Relaxed surfaces of ScSe4Cu4 (P-3m1)

Miller indices refer to the conventional cell with roughly a = 4.0 Å, c = 12.6 Å. A slab's termination, or an adsorbate's site, needn't be the most stable one. Unless it was free, the lattice is the bulk crystal's, which may come from another functional.

A (0001) slab with H added as an adsorbate (12 Cu, 1 H, 3 Sc and 12 Se atoms), relaxed in r2SCAN with the first 15 atoms held:
28
Lattice="0 6.7573 0 -5.852 3.3786 0 0 0 26.1303" pbc="T T F"
Se -3.901 2.252 6.743
Se 0 2.252 6.743
Se -1.951 5.631 6.743
Cu -1.951 1.126 7.226
Cu -3.901 4.505 7.226
Cu 0 4.505 7.226
Cu -3.901 2.252 9.099
Cu 0 2.252 9.099
Cu -1.951 5.631 9.099
Se -1.951 1.126 10.261
Se -3.901 4.505 10.261
Se 0 4.505 10.261
Sc 0 0 11.815
Sc -1.951 3.379 11.815
Sc -3.901 6.757 11.815
Se 0 2.244 13.307
Se -3.895 2.268 13.39
Se -1.957 5.646 13.39
Cu 0 4.382 14.465
Cu -3.3 4.153 14.854
Cu -2.552 7.532 14.854
Cu 0 1.785 15.659
Cu -3.764 2.266 16.659
Cu -2.088 5.645 16.659
Se 0 4.618 16.818
Se -1.804 1.138 17.048
Se -4.048 4.517 17.048
H 0 3.127 17.073

A (0001) slab with H added as an adsorbate (12 Cu, 1 H, 3 Sc and 12 Se atoms), relaxed in r2SCAN with the first 15 atoms held:
28
Lattice="0 6.7573 0 -5.852 3.3786 0 0 0 26.1303" pbc="T T F"
Se -3.901 2.252 6.743
Se 0 2.252 6.743
Se -1.951 5.631 6.743
Cu -1.951 1.126 7.226
Cu -3.901 4.505 7.226
Cu 0 4.505 7.226
Cu -3.901 2.252 9.099
Cu 0 2.252 9.099
Cu -1.951 5.631 9.099
Se -1.951 1.126 10.261
Se -3.901 4.505 10.261
Se 0 4.505 10.261
Sc 0 0 11.815
Sc -1.951 3.379 11.815
Sc -3.901 6.757 11.815
Se 0 2.238 13.374
Se -3.913 2.259 13.375
Se -1.938 5.638 13.374
Cu -1.955 1.129 14.416
Cu -3.896 4.508 14.416
Cu 0 4.499 14.416
Se -2.284 1.319 16.733
Se -3.567 4.697 16.734
Se -5.851 7.498 16.734
Cu -4.415 2.549 16.897
Cu -5.851 5.036 16.896
Cu -1.435 5.928 16.896
H -5.851 3.378 17.113

A (0001) slab (12 Cu, 3 Sc and 12 Se atoms), relaxed in r2SCAN with the first 15 atoms held:
27
Lattice="0 6.7573 0 -5.852 3.3786 0 0 0 26.1303" pbc="T T F"
Se -3.901 2.252 6.743
Se 0 2.252 6.743
Se -1.951 5.631 6.743
Cu -1.951 1.126 7.226
Cu -3.901 4.505 7.226
Cu 0 4.505 7.226
Cu -3.901 2.252 9.099
Cu 0 2.252 9.099
Cu -1.951 5.631 9.099
Se -1.951 1.126 10.261
Se -3.901 4.505 10.261
Se 0 4.505 10.261
Sc 0 0 11.815
Sc -1.951 3.379 11.815
Sc -3.901 6.757 11.815
Se 0 2.238 13.312
Se -3.907 2.27 13.365
Se -1.944 5.649 13.365
Cu 0 4.365 14.531
Cu -3.075 4.036 14.834
Cu -2.777 7.415 14.834
Cu 0 2.193 16.031
Cu -1.972 5.573 16.619
Cu -3.88 8.952 16.619
Se -1.862 1.101 16.949
Se 0 4.401 16.884
Se -3.989 4.48 16.949

A (0001) slab with CO added as an adsorbate (1 C, 12 Cu, 1 O, 3 Sc and 12 Se atoms), relaxed in r2SCAN with the first 15 atoms held:
29
Lattice="0 6.7573 0 -5.852 3.3786 0 0 0 26.1303" pbc="T T F"
Se -3.901 2.252 6.743
Se 0 2.252 6.743
Se -1.951 5.631 6.743
Cu -1.951 1.126 7.226
Cu -3.901 4.505 7.226
Cu 0 4.505 7.226
Cu -3.901 2.252 9.099
Cu 0 2.252 9.099
Cu -1.951 5.631 9.099
Se -1.951 1.126 10.261
Se -3.901 4.505 10.261
Se 0 4.505 10.261
Sc 0 0 11.815
Sc -1.951 3.379 11.815
Sc -3.901 6.757 11.815
Se -3.901 2.252 13.378
Se 0 2.252 13.361
Se -1.951 5.631 13.378
Cu -1.92 1.144 14.391
Cu -3.931 4.522 14.391
Cu 0 4.47 14.391
Se -1.879 1.168 16.735
Se 0 4.422 16.735
Se -3.973 4.546 16.735
Cu -3.901 2.252 16.87
Cu -1.951 5.631 16.87
Cu 0 2.252 17.75
C 0 2.252 19.583
O 0 2.252 20.718

A (0001) slab (12 Cu, 3 Sc and 12 Se atoms), relaxed in r2SCAN with the first 15 atoms held:
27
Lattice="0 6.7573 0 -5.852 3.3786 0 0 0 26.1303" pbc="T T F"
Se -3.901 2.252 6.743
Se 0 2.252 6.743
Se -1.951 5.631 6.743
Cu -1.951 1.126 7.226
Cu -3.901 4.505 7.226
Cu 0 4.505 7.226
Cu -3.901 2.252 9.099
Cu 0 2.252 9.099
Cu -1.951 5.631 9.099
Se -1.951 1.126 10.261
Se -3.901 4.505 10.261
Se 0 4.505 10.261
Sc 0 0 11.815
Sc -1.951 3.379 11.815
Sc -3.901 6.757 11.815
Se -3.901 2.252 13.373
Se 0 2.252 13.373
Se -1.951 5.631 13.373
Cu -1.951 1.126 14.4
Cu -3.901 4.505 14.4
Cu 0 4.505 14.4
Se -1.95 1.126 16.759
Se -3.902 4.505 16.759
Se 0 4.505 16.759
Cu -3.901 2.252 16.916
Cu 0 2.252 16.921
Cu -1.951 5.631 16.916

A (0001) slab with CO added as an adsorbate (1 C, 12 Cu, 1 O, 3 Sc and 12 Se atoms), relaxed in r2SCAN with the first 15 atoms held:
29
Lattice="0 6.7573 0 -5.852 3.3786 0 0 0 26.1303" pbc="T T F"
Se -3.901 2.252 6.743
Se 0 2.252 6.743
Se -1.951 5.631 6.743
Cu -1.951 1.126 7.226
Cu -3.901 4.505 7.226
Cu 0 4.505 7.226
Cu -3.901 2.252 9.099
Cu 0 2.252 9.099
Cu -1.951 5.631 9.099
Se -1.951 1.126 10.261
Se -3.901 4.505 10.261
Se 0 4.505 10.261
Sc 0 0 11.815
Sc -1.951 3.379 11.815
Sc -3.901 6.757 11.815
Se -1.972 5.609 13.328
Se -5.843 5.662 13.328
Se -3.934 9.028 13.395
Cu -1.902 1.097 14.409
Cu -2.788 3.896 14.859
Cu -4.767 7.226 14.865
Se -1.154 0.668 16.631
Cu -5.016 5.196 16.621
Cu -3.144 8.566 16.584
Cu -1.157 5.127 16.659
Se -3.117 4.041 17.168
Se -5.06 7.425 17.177
C -1.735 6.126 20.018
O -2.727 6.56 20.33

A (0001) slab (12 Cu, 3 Sc and 12 Se atoms), relaxed in r2SCAN with the first 15 atoms held:
27
Lattice="0 6.7573 0 -5.852 3.3786 0 0 0 26.1303" pbc="T T F"
Se -3.901 2.252 6.743
Se 0 2.252 6.743
Se -1.951 5.631 6.743
Cu -1.951 1.126 7.226
Cu -3.901 4.505 7.226
Cu 0 4.505 7.226
Cu -3.901 2.252 9.099
Cu 0 2.252 9.099
Cu -1.951 5.631 9.099
Se -1.951 1.126 10.261
Se -3.901 4.505 10.261
Se 0 4.505 10.261
Sc 0 0 11.815
Sc -1.951 3.379 11.815
Sc -3.901 6.757 11.815
Se -1.972 5.609 13.328
Se -5.843 5.662 13.328
Se -3.934 9.028 13.395
Cu -1.902 1.097 14.409
Cu -2.788 3.896 14.859
Cu -4.767 7.226 14.865
Se -1.154 0.668 16.631
Cu -5.016 5.196 16.621
Cu -3.144 8.566 16.584
Cu -1.157 5.127 16.659
Se -3.117 4.041 17.168
Se -5.06 7.425 17.177

A (0001) slab with H added as an adsorbate (12 Cu, 1 H, 3 Sc and 12 Se atoms), relaxed in r2SCAN with the first 15 atoms held:
28
Lattice="0 6.7573 0 -5.852 3.3786 0 0 0 26.1303" pbc="T T F"
Se -3.901 2.252 6.743
Se 0 2.252 6.743
Se -1.951 5.631 6.743
Cu -1.951 1.126 7.226
Cu -3.901 4.505 7.226
Cu 0 4.505 7.226
Cu -3.901 2.252 9.099
Cu 0 2.252 9.099
Cu -1.951 5.631 9.099
Se -1.951 1.126 10.261
Se -3.901 4.505 10.261
Se 0 4.505 10.261
Sc 0 0 11.815
Sc -1.951 3.379 11.815
Sc -3.901 6.757 11.815
Se -5.807 5.617 13.309
Se -3.916 9.013 13.348
Se -1.978 5.64 13.351
Cu -1.9 1.633 14.599
Cu -3.108 4.034 14.844
Cu -3.217 6.47 15.577
Cu -5.374 5.223 15.721
Cu -3.41 2.054 16.583
Se -5.385 7.508 16.714
Se -1.4 0.872 16.861
Cu -1.536 5.278 16.863
Se -3.628 4.293 17.139
H -5.174 6.977 18.068

A (0001) slab with H added as an adsorbate (12 Cu, 1 H, 3 Sc and 12 Se atoms), relaxed in r2SCAN with the first 15 atoms held:
28
Lattice="0 6.7573 0 -5.852 3.3786 0 0 0 26.1303" pbc="T T F"
Se -3.901 2.252 6.743
Se 0 2.252 6.743
Se -1.951 5.631 6.743
Cu -1.951 1.126 7.226
Cu -3.901 4.505 7.226
Cu 0 4.505 7.226
Cu -3.901 2.252 9.099
Cu 0 2.252 9.099
Cu -1.951 5.631 9.099
Se -1.951 1.126 10.261
Se -3.901 4.505 10.261
Se 0 4.505 10.261
Sc 0 0 11.815
Sc -1.951 3.379 11.815
Sc -3.901 6.757 11.815
Se -5.849 5.633 13.327
Se -1.974 5.638 13.33
Se -3.918 8.998 13.376
Cu -3.013 3.984 14.818
Cu -5.228 7.48 14.808
Cu -1.732 1.717 14.876
Cu -1.336 5.815 15.642
Cu -3.64 2.103 16.587
Cu -5.762 5.685 16.67
Se -3.824 4.42 16.99
Se -5.726 7.958 17.04
Se -1.719 7.675 17.069
H -2.603 5.215 17.313

A (0001) slab (12 Cu, 3 Sc and 12 Se atoms), relaxed in r2SCAN with the first 15 atoms held:
27
Lattice="0 6.7573 0 -5.852 3.3786 0 0 0 26.1303" pbc="T T F"
Se -3.901 2.252 6.743
Se 0 2.252 6.743
Se -1.951 5.631 6.743
Cu -1.951 1.126 7.226
Cu -3.901 4.505 7.226
Cu 0 4.505 7.226
Cu -3.901 2.252 9.099
Cu 0 2.252 9.099
Cu -1.951 5.631 9.099
Se -1.951 1.126 10.261
Se -3.901 4.505 10.261
Se 0 4.505 10.261
Sc 0 0 11.815
Sc -1.951 3.379 11.815
Sc -3.901 6.757 11.815
Se -3.912 2.265 13.333
Se -5.847 5.624 13.323
Se -1.955 5.648 13.327
Cu -1.986 1.227 14.504
Cu -3.064 4.065 14.771
Cu -5.73 5.413 15.857
Cu -3.601 6.505 16.004
Cu -3.703 8.86 16.388
Cu -1.593 5.282 16.561
Se -1.651 7.657 16.882
Se -3.769 4.316 17.011
Se -5.545 7.531 17.032
